Relaxed point defects in BaY2Te4 (Pnma)

Each is one defect in a periodic cell, named by the atoms that it adds and removes. Nearby atoms may have rearranged, and its site needn't be the most stable one. Unless it was free, the lattice is the bulk crystal's, which may come from another functional.

One Te vacancy (Ba12Te47Y24, charge +2), relaxed in r2SCAN+rVV10:
83
Lattice="0 -13.3736 0 -13.708 0 0 0 0 -16.1934" pbc="T T T"
Te -5.091 -12.26 -15.75
Te -5.088 -7.797 -15.751
Te -5.087 -3.35 -15.751
Te -1.248 -12.257 -14.968
Te -1.245 -7.811 -14.869
Te -1.244 -3.331 -14.869
Y -7.951 -12.258 -14.671
Y -7.945 -7.789 -14.655
Y -7.945 -3.354 -14.656
Y -12.887 -10.044 -14.443
Y -12.893 -5.57 -14.402
Y -12.887 -1.097 -14.444
Te -10.882 -12.259 -13.619
Te -10.892 -7.796 -13.63
Te -10.892 -3.348 -13.632
Ba -3.605 -10.024 -13.491
Ba -3.604 -1.125 -13.489
Ba -3.608 -5.576 -13.434
Te -7.22 -10.023 -12.719
Te -7.218 -5.569 -12.697
Te -7.22 -1.118 -12.719
Te -0.346 -5.57 -11.564
Te -0.262 -10.11 -11.525
Te -0.262 -1.033 -11.525
Ba -10.366 -9.971 -10.98
Ba -10.367 -1.177 -10.978
Ba -10.444 -5.573 -10.864
Te -4.21 -12.259 -10.782
Te -4.043 -7.842 -10.68
Te -4.041 -3.305 -10.678
Y -6.134 -9.993 -9.869
Y -6.016 -5.572 -9.88
Y -6.133 -1.153 -9.87
Y -1.438 -12.259 -9.78
Y -1.104 -7.815 -9.662
Y -1.102 -3.327 -9.66
Te -8.285 -12.259 -9.304
Te -8.127 -7.767 -9.336
Te -8.126 -3.376 -9.337
Te -11.935 -7.878 -8.552
Te -11.934 -3.271 -8.549
Te -1.625 -10.113 -7.626
Te -1.731 -5.571 -7.65
Te -1.626 -1.029 -7.623
Te -5.59 -10.039 -6.893
Te -5.59 -5.573 -6.872
Te -5.589 -1.107 -6.893
Y -12.553 -5.575 -6.611
Y -7.651 -12.259 -6.322
Y -12.616 -9.805 -6.298
Y -7.653 -7.79 -6.327
Y -7.654 -3.354 -6.328
Y -12.617 -1.343 -6.295
Te -9.674 -10.041 -5.525
Te -9.654 -5.572 -5.499
Te -9.676 -1.104 -5.524
Ba -3.272 -7.806 -5.364
Ba -3.275 -3.337 -5.364
Ba -3.285 -12.258 -5.334
Te -13.268 -12.259 -4.662
Te -13.375 -7.648 -4.525
Te -13.379 -3.503 -4.527
Te -6.492 -12.262 -3.51
Te -6.48 -7.811 -3.517
Te -6.482 -3.338 -3.516
Ba -10.109 -12.257 -2.728
Ba -10.114 -7.783 -2.72
Ba -10.114 -3.357 -2.72
Te -2.79 -10.033 -2.619
Te -2.82 -5.573 -2.61
Te -2.79 -1.114 -2.62
Y -0.795 -12.262 -1.787
Y -0.867 -7.794 -1.679
Y -0.868 -3.355 -1.68
Y -5.736 -10.031 -1.577
Y -5.747 -5.574 -1.579
Y -5.735 -1.116 -1.576
Te -12.469 -10.014 -1.256
Te -12.469 -1.135 -1.258
Te -12.483 -5.574 -1.197
Te -8.6 -10.023 -0.476
Te -8.606 -5.572 -0.473
Te -8.6 -1.12 -0.477

One Ba vacancy (Ba11Te48Y24, charge -2), relaxed in r2SCAN+rVV10:
83
Lattice="0 -13.3736 0 -13.708 0 0 0 0 -16.1934" pbc="T T T"
Te -5.122 -12.263 -15.706
Te -5.116 -7.798 -15.718
Te -5.116 -3.351 -15.721
Te -1.251 -12.259 -15.005
Te -1.254 -7.791 -14.947
Te -1.253 -3.353 -14.948
Y -7.98 -12.259 -14.631
Y -7.973 -7.799 -14.637
Y -7.972 -3.346 -14.637
Y -12.913 -10.035 -14.433
Y -12.905 -5.57 -14.413
Y -12.913 -1.105 -14.434
Te -10.913 -12.26 -13.587
Te -10.91 -7.804 -13.592
Te -10.909 -3.341 -13.592
Ba -3.58 -10.038 -13.463
Ba -3.579 -1.116 -13.462
Ba -3.59 -5.576 -13.447
Te -7.236 -10.026 -12.693
Te -7.232 -5.571 -12.692
Te -7.236 -1.116 -12.692
Te -0.375 -10.035 -11.607
Te -0.375 -5.572 -11.582
Te -0.377 -1.109 -11.607
Ba -10.445 -10.03 -10.842
Ba -10.45 -5.575 -10.849
Ba -10.444 -1.118 -10.842
Te -4.062 -12.262 -10.731
Te -4.053 -7.805 -10.714
Te -4.052 -3.345 -10.714
Y -6.035 -5.574 -9.853
Y -6.048 -10.037 -9.843
Y -6.047 -1.113 -9.843
Y -1.141 -12.259 -9.623
Y -1.118 -7.825 -9.623
Y -1.116 -3.32 -9.622
Te -8.112 -7.788 -9.36
Te -8.111 -3.358 -9.36
Te -8.118 -12.26 -9.332
Te -11.955 -12.261 -8.591
Te -11.947 -7.795 -8.57
Te -11.946 -3.355 -8.571
Te -1.748 -10.05 -7.639
Te -1.758 -5.573 -7.602
Te -1.748 -1.094 -7.638
Te -5.58 -10.041 -6.877
Te -5.58 -1.107 -6.878
Te -5.569 -5.573 -6.847
Y -12.611 -10.047 -6.547
Y -12.591 -5.575 -6.535
Y -12.61 -1.101 -6.546
Y -7.626 -7.826 -6.354
Y -7.627 -3.319 -6.352
Y -7.577 -12.26 -6.307
Te -9.647 -10.026 -5.534
Te -9.642 -5.573 -5.509
Te -9.645 -1.118 -5.532
Ba -3.252 -7.95 -5.332
Ba -3.254 -3.195 -5.332
Te -13.23 -12.261 -4.597
Te -13.322 -7.809 -4.596
Te -13.321 -3.341 -4.596
Te -6.559 -12.261 -3.454
Te -6.484 -7.808 -3.496
Te -6.485 -3.347 -3.495
Ba -10.117 -12.255 -2.773
Ba -10.122 -7.812 -2.771
Ba -10.121 -3.329 -2.771
Te -2.798 -5.575 -2.638
Te -2.809 -10.008 -2.503
Te -2.81 -1.14 -2.503
Y -0.852 -12.263 -1.88
Y -0.817 -7.817 -1.769
Y -0.817 -3.334 -1.77
Y -5.735 -10.05 -1.575
Y -5.72 -5.576 -1.572
Y -5.736 -1.099 -1.578
Te -12.453 -10.036 -1.239
Te -12.444 -5.575 -1.228
Te -12.452 -1.114 -1.241
Te -8.612 -10.021 -0.455
Te -8.601 -5.572 -0.483
Te -8.612 -1.122 -0.455

One Y vacancy (Ba12Te48Y23, charge -3), relaxed in r2SCAN+rVV10:
83
Lattice="0 -13.3736 0 -13.708 0 0 0 0 -16.1934" pbc="T T T"
Te -5.091 -12.26 -15.68
Te -5.095 -7.819 -15.729
Te -5.097 -3.329 -15.73
Te -1.254 -12.258 -14.972
Te -1.251 -7.802 -14.957
Te -1.252 -3.338 -14.956
Y -7.96 -12.257 -14.625
Y -7.952 -7.813 -14.645
Y -7.953 -3.329 -14.646
Y -12.899 -10.031 -14.431
Y -12.903 -5.568 -14.41
Y -12.899 -1.107 -14.43
Te -10.906 -12.258 -13.595
Te -10.905 -7.804 -13.59
Te -10.905 -3.339 -13.59
Ba -3.597 -10.033 -13.42
Ba -3.602 -5.575 -13.445
Ba -3.596 -1.117 -13.422
Te -7.203 -10.01 -12.707
Te -7.229 -5.57 -12.699
Te -7.204 -1.131 -12.707
Te -0.363 -10.041 -11.6
Te -0.384 -5.572 -11.597
Te -0.365 -1.103 -11.6
Ba -10.38 -10.064 -10.814
Ba -10.43 -5.573 -10.838
Ba -10.379 -1.084 -10.814
Te -4.029 -12.262 -10.689
Te -4.062 -7.81 -10.711
Te -4.063 -3.339 -10.711
Y -6.089 -10.098 -9.775
Y -6.038 -5.575 -9.842
Y -6.088 -1.052 -9.778
Y -1.134 -7.819 -9.653
Y -1.134 -3.325 -9.653
Y -1.096 -12.259 -9.622
Te -8.115 -12.259 -9.32
Te -8.112 -7.788 -9.349
Te -8.111 -3.358 -9.348
Te -11.944 -12.261 -8.552
Te -11.968 -7.796 -8.593
Te -11.967 -3.35 -8.593
Te -1.704 -10.029 -7.617
Te -1.744 -5.572 -7.643
Te -1.703 -1.113 -7.616
Te -5.577 -9.96 -6.856
Te -5.575 -1.183 -6.858
Te -5.634 -5.574 -6.844
Y -12.509 -10.017 -6.499
Y -12.558 -5.573 -6.543
Y -12.507 -1.13 -6.498
Y -7.661 -7.885 -6.323
Y -7.659 -3.256 -6.323
Te -9.692 -9.951 -5.463
Te -9.644 -5.57 -5.506
Te -9.69 -1.192 -5.461
Ba -3.439 -12.257 -5.405
Ba -3.308 -7.804 -5.379
Ba -3.307 -3.341 -5.381
Te -13.361 -12.261 -4.616
Te -13.39 -7.767 -4.607
Te -13.395 -3.378 -4.609
Te -6.468 -12.259 -3.526
Te -6.48 -7.795 -3.472
Te -6.482 -3.355 -3.471
Ba -10.003 -12.255 -2.935
Ba -10.132 -7.797 -2.788
Ba -10.132 -3.342 -2.787
Te -2.8 -10.035 -2.61
Te -2.807 -5.575 -2.586
Te -2.8 -1.112 -2.612
Y -0.795 -12.263 -1.808
Y -0.809 -7.819 -1.786
Y -0.811 -3.333 -1.785
Y -5.755 -10.101 -1.601
Y -5.74 -5.574 -1.551
Y -5.756 -1.045 -1.603
Te -12.438 -10.044 -1.247
Te -12.464 -5.574 -1.225
Te -12.438 -1.107 -1.246
Te -8.615 -10.038 -0.468
Te -8.609 -5.571 -0.459
Te -8.614 -1.103 -0.468

One interstitial Te atom (Ba12Te49Y24, charge -2), relaxed in r2SCAN+rVV10:
85
Lattice="0 -13.3736 0 -13.708 0 0 0 0 -16.1934" pbc="T T T"
Te -5.075 -7.803 -15.721
Te -5.194 -12.149 -15.593
Te -5.196 -3.452 -15.593
Te -1.18 -7.799 -14.927
Te -1.157 -11.868 -14.832
Te -1.157 -3.725 -14.825
Y -8.067 -12.288 -14.645
Y -7.92 -7.801 -14.623
Y -8.07 -3.317 -14.643
Y -13.3 -1.108 -14.552
Y -12.71 -9.934 -14.47
Y -12.709 -5.662 -14.476
Te -10.977 -12.331 -13.621
Te -10.979 -3.263 -13.619
Te -10.776 -7.798 -13.451
Ba -3.57 -9.985 -13.388
Ba -3.567 -5.624 -13.392
Ba -3.695 -1.115 -13.283
Te -7.258 -10.054 -12.68
Te -7.26 -5.547 -12.677
Te -7.292 -1.114 -12.659
Te -0.297 -10.007 -11.588
Te -0.293 -5.591 -11.589
Te -0.431 -1.11 -11.614
Ba -10.492 -1.112 -10.88
Ba -10.453 -10.076 -10.815
Ba -10.451 -5.527 -10.815
Te -4.075 -12.231 -10.613
Te -4.055 -7.802 -10.628
Te -4.075 -3.371 -10.617
Y -6.098 -10.023 -9.871
Y -6.097 -5.579 -9.871
Y -6.098 -1.114 -9.84
Y -1.093 -12.228 -9.679
Y -1.048 -7.799 -9.697
Y -1.093 -3.369 -9.684
Te -8.137 -12.267 -9.274
Te -8.146 -7.799 -9.321
Te -8.136 -3.333 -9.276
Te -11.965 -12.277 -8.545
Te -11.918 -7.801 -8.529
Te -11.965 -3.325 -8.544
Te -1.719 -9.974 -7.668
Te -1.719 -5.622 -7.672
Te -1.738 -1.113 -7.704
Te -5.64 -9.988 -6.871
Te -5.642 -5.614 -6.87
Te -5.595 -1.116 -6.858
Y -12.589 -10.04 -6.516
Y -12.59 -5.564 -6.514
Y -12.631 -1.113 -6.486
Y -7.703 -7.8 -6.3
Y -7.631 -12.269 -6.245
Y -7.632 -3.333 -6.248
Ba -3.273 -12.145 -5.548
Te -9.654 -10.044 -5.469
Te -9.657 -5.557 -5.47
Ba -3.267 -3.457 -5.549
Te -9.659 -1.113 -5.483
Ba -3.283 -7.795 -5.335
Te -13.314 -12.227 -4.578
Te -13.373 -7.804 -4.608
Te -13.315 -3.373 -4.583
Te -6.413 -12.311 -3.454
Te -6.516 -7.802 -3.477
Te -6.413 -3.295 -3.457
Te -2.689 -1.114 -3.399
Ba -10.116 -12.269 -2.71
Ba -10.182 -7.799 -2.734
Ba -10.114 -3.329 -2.711
Te -2.83 -10.041 -2.627
Te -2.832 -5.559 -2.626
Y -0.964 -12.391 -1.732
Y -0.834 -7.801 -1.748
Y -0.965 -3.216 -1.731
Y -5.748 -10.052 -1.548
Y -5.749 -5.551 -1.546
Y -5.242 -1.114 -1.493
Te -12.499 -10.059 -1.303
Te -12.497 -5.542 -1.305
Te -12.396 -1.118 -1.248
Te -8.381 -1.115 -0.558
Te -8.638 -10.002 -0.458
Te -8.641 -5.6 -0.456
Te -2.461 -1.115 -0.165

One interstitial Ba atom (Ba13Te48Y24, charge +2), loosely relaxed in r2SCAN+rVV10:
85
Lattice="0 -13.3736 0 -13.708 0 0 0 0 -16.1934" pbc="T T T"
Ba -10.935 -3.319 -16.187
Te -5.11 -12.248 -15.751
Te -5.111 -7.782 -15.75
Te -4.965 -3.327 -15.757
Te -1.313 -12.169 -14.955
Te -1.308 -7.842 -14.952
Te -1.082 -3.323 -14.942
Y -7.954 -12.211 -14.632
Y -7.955 -7.814 -14.63
Y -12.875 -10.004 -14.404
Y -7.682 -3.329 -14.448
Y -13.007 -5.747 -14.256
Y -13.02 -0.887 -14.26
Te -10.882 -12.236 -13.558
Te -10.879 -7.788 -13.548
Ba -3.643 -10.014 -13.428
Ba -3.558 -5.564 -13.432
Ba -3.561 -1.092 -13.432
Te -10.843 -3.331 -13.118
Te -7.229 -10.013 -12.686
Te -7.168 -5.644 -12.658
Te -7.172 -1.008 -12.657
Te -0.366 -10.012 -11.593
Te -0.391 -5.564 -11.524
Te -0.391 -1.093 -11.525
Ba -10.429 -10.016 -10.795
Te -4.028 -12.239 -10.697
Te -4.028 -7.791 -10.7
Ba -10.407 -5.629 -10.67
Te -4.042 -3.327 -10.717
Ba -10.412 -1.028 -10.676
Y -6.005 -10.015 -9.858
Y -5.99 -5.573 -9.837
Y -5.991 -1.082 -9.837
Y -1.121 -12.204 -9.628
Y -1.123 -7.824 -9.627
Y -1.146 -3.327 -9.607
Te -8.059 -3.326 -9.393
Te -8.063 -12.219 -9.332
Te -8.062 -7.809 -9.332
Te -11.976 -12.21 -8.525
Te -11.977 -7.819 -8.523
Te -11.986 -3.329 -8.542
Te -1.759 -10.014 -7.598
Te -1.779 -5.567 -7.625
Te -1.781 -1.086 -7.627
Te -5.576 -10.015 -6.853
Te -5.593 -5.58 -6.841
Te -5.593 -1.083 -6.841
Y -12.609 -10.015 -6.487
Y -12.643 -5.573 -6.543
Y -12.642 -1.083 -6.545
Y -7.598 -3.33 -6.431
Y -7.644 -12.202 -6.337
Y -7.645 -7.829 -6.336
Te -9.653 -5.598 -5.675
Te -9.651 -1.056 -5.674
Te -9.664 -10.014 -5.48
Ba -3.287 -12.244 -5.377
Ba -3.284 -7.782 -5.377
Ba -3.281 -3.329 -5.387
Te -13.368 -12.252 -4.577
Te -13.365 -7.778 -4.577
Te -13.335 -3.327 -4.583
Te -6.525 -12.258 -3.495
Te -6.524 -7.768 -3.491
Te -6.478 -3.328 -3.546
Ba -10.032 -3.327 -3.268
Ba -10.131 -12.254 -2.77
Ba -10.13 -7.762 -2.771
Te -2.918 -10.011 -2.656
Te -2.81 -5.566 -2.644
Te -2.809 -1.088 -2.648
Y -0.92 -12.138 -1.798
Y -0.916 -7.885 -1.794
Y -0.908 -3.328 -1.803
Y -5.817 -10.013 -1.559
Y -5.696 -5.558 -1.601
Y -5.692 -1.094 -1.605
Te -12.594 -5.716 -1.267
Te -12.597 -0.928 -1.264
Te -12.486 -10.011 -1.24
Te -8.671 -10.01 -0.459
Te -8.531 -5.51 -0.461
Te -8.522 -1.144 -0.459

One interstitial Y atom (Ba12Te48Y25, charge +3), relaxed in r2SCAN+rVV10:
85
Lattice="0 -13.3736 0 -13.708 0 0 0 0 -16.1934" pbc="T T T"
Y -2.897 -1.112 -16.163
Te -5.088 -12.41 -15.743
Te -5.046 -7.801 -15.71
Te -5.09 -3.191 -15.741
Te -1.259 -12.284 -14.993
Te -1.264 -7.799 -14.951
Te -1.257 -3.312 -14.994
Y -7.998 -12.271 -14.584
Y -7.913 -7.799 -14.628
Y -7.999 -3.328 -14.582
Y -12.871 -9.959 -14.39
Y -12.871 -5.637 -14.388
Y -12.799 -1.11 -14.417
Te -10.912 -12.237 -13.586
Te -10.865 -7.799 -13.607
Te -10.915 -3.36 -13.585
Ba -3.609 -10.058 -13.393
Ba -3.609 -5.55 -13.391
Ba -3.645 -1.123 -12.853
Te -7.191 -10.052 -12.704
Te -7.191 -5.545 -12.7
Te -7.214 -1.111 -12.645
Te -0.393 -10.059 -11.627
Te -0.391 -5.541 -11.626
Te -0.352 -1.113 -11.604
Ba -10.441 -10.025 -10.841
Ba -10.438 -5.577 -10.841
Ba -10.434 -1.113 -10.822
Te -4.063 -7.802 -10.706
Te -4.066 -12.214 -10.488
Te -4.065 -3.387 -10.477
Y -6.081 -9.989 -9.836
Y -6.082 -5.613 -9.835
Y -1.126 -7.8 -9.694
Y -6.121 -1.112 -9.737
Y -1.075 -12.254 -9.627
Y -1.073 -3.346 -9.626
Te -8.13 -12.235 -9.341
Te -8.15 -7.801 -9.326
Te -8.129 -3.362 -9.34
Te -11.928 -12.238 -8.572
Te -11.969 -7.802 -8.614
Te -11.925 -3.365 -8.571
Te -1.73 -10.002 -7.65
Te -1.73 -5.597 -7.649
Te -1.719 -1.113 -7.623
Te -5.627 -10.009 -6.849
Te -5.63 -5.595 -6.846
Te -5.635 -1.114 -6.777
Y -12.578 -9.989 -6.562
Y -12.576 -5.614 -6.562
Y -12.538 -1.115 -6.595
Y -7.706 -12.236 -6.349
Y -7.688 -7.802 -6.323
Y -7.706 -3.365 -6.35
Ba -3.282 -12.197 -5.475
Te -9.671 -10.02 -5.475
Te -9.669 -5.58 -5.476
Ba -3.283 -3.404 -5.476
Te -9.65 -1.113 -5.468
Ba -3.256 -7.8 -5.38
Te -13.326 -12.265 -4.669
Te -13.329 -3.338 -4.67
Te -13.309 -7.8 -4.579
Te -6.485 -12.167 -3.529
Te -6.45 -7.802 -3.489
Te -6.485 -3.437 -3.528
Ba -10.123 -12.242 -2.762
Ba -10.123 -3.353 -2.762
Te -2.822 -1.116 -2.802
Ba -10.047 -7.798 -2.733
Te -2.785 -10.037 -2.618
Te -2.786 -5.567 -2.617
Y -0.653 -12.094 -1.922
Y -0.655 -3.511 -1.922
Y -0.803 -7.803 -1.78
Y -6.063 -1.114 -1.74
Y -5.7 -9.991 -1.564
Y -5.701 -5.611 -1.564
Te -12.529 -1.115 -1.268
Te -12.388 -9.985 -1.193
Te -12.388 -5.619 -1.193
Te -8.537 -10.059 -0.44
Te -8.537 -5.537 -0.439
Te -8.737 -1.112 -0.418

Y in place of one Ba atom (Ba11Te48Y25, charge +1), relaxed in r2SCAN+rVV10:
84
Lattice="0 -13.3736 0 -13.708 0 0 0 0 -16.1934" pbc="T T T"
Te -5.084 -12.262 -15.746
Te -5.087 -7.813 -15.739
Te -5.089 -3.339 -15.738
Te -1.268 -12.259 -14.961
Te -1.265 -7.811 -14.975
Te -1.266 -3.335 -14.976
Y -7.959 -12.26 -14.643
Y -7.968 -7.813 -14.639
Y -7.969 -3.332 -14.637
Y -12.909 -10.031 -14.419
Y -12.918 -5.571 -14.416
Y -12.91 -1.112 -14.421
Te -10.903 -12.261 -13.608
Te -10.909 -7.801 -13.599
Te -10.909 -3.345 -13.597
Ba -3.592 -10.036 -13.435
Ba -3.581 -5.578 -13.439
Ba -3.591 -1.119 -13.435
Te -7.218 -10.036 -12.694
Te -7.226 -5.572 -12.701
Te -7.22 -1.107 -12.693
Te -0.386 -10.03 -11.574
Te -0.396 -5.574 -11.568
Te -0.38 -1.119 -11.575
Ba -10.434 -10.038 -10.846
Ba -10.445 -5.575 -10.828
Ba -10.433 -1.114 -10.847
Te -4.046 -12.263 -10.695
Te -4.059 -7.806 -10.682
Te -4.06 -3.346 -10.683
Y -6.03 -10.046 -9.853
Y -6.058 -5.575 -9.864
Y -6.031 -1.105 -9.854
Y -1.122 -12.262 -9.64
Y -1.147 -7.821 -9.633
Y -1.147 -3.322 -9.632
Te -8.096 -12.262 -9.315
Te -8.095 -7.828 -9.3
Te -8.096 -3.321 -9.302
Te -11.955 -12.265 -8.559
Te -11.984 -7.831 -8.558
Te -11.983 -3.322 -8.561
Te -1.734 -5.572 -7.63
Te -1.797 -10.141 -7.505
Te -1.796 -1.008 -7.504
Te -5.607 -5.574 -6.864
Te -5.502 -10.121 -6.816
Te -5.508 -1.037 -6.817
Y -12.582 -10.044 -6.522
Y -12.571 -5.575 -6.535
Y -12.581 -1.111 -6.523
Y -7.652 -12.262 -6.314
Y -7.629 -7.826 -6.3
Y -7.631 -3.324 -6.301
Te -9.644 -10.047 -5.464
Te -9.628 -5.575 -5.512
Te -9.645 -1.101 -5.466
Ba -3.271 -7.771 -5.389
Ba -3.266 -3.375 -5.387
Y -3.283 -12.256 -5.339
Te -13.514 -12.265 -4.643
Te -13.321 -7.801 -4.601
Te -13.327 -3.351 -4.604
Te -6.213 -12.265 -3.604
Te -6.469 -7.806 -3.496
Te -6.466 -3.349 -3.498
Te -2.822 -10.133 -2.854
Te -2.825 -1.021 -2.855
Ba -10.172 -12.261 -2.737
Ba -10.131 -7.785 -2.742
Ba -10.135 -3.357 -2.743
Te -2.813 -5.575 -2.612
Y -0.841 -12.269 -1.781
Y -0.83 -7.817 -1.801
Y -0.83 -3.337 -1.801
Y -5.708 -10.03 -1.575
Y -5.742 -5.576 -1.556
Y -5.707 -1.121 -1.574
Te -12.487 -10.044 -1.251
Te -12.483 -1.112 -1.25
Te -12.496 -5.577 -1.244
Te -8.583 -10.049 -0.514
Te -8.609 -5.572 -0.461
Te -8.583 -1.099 -0.512
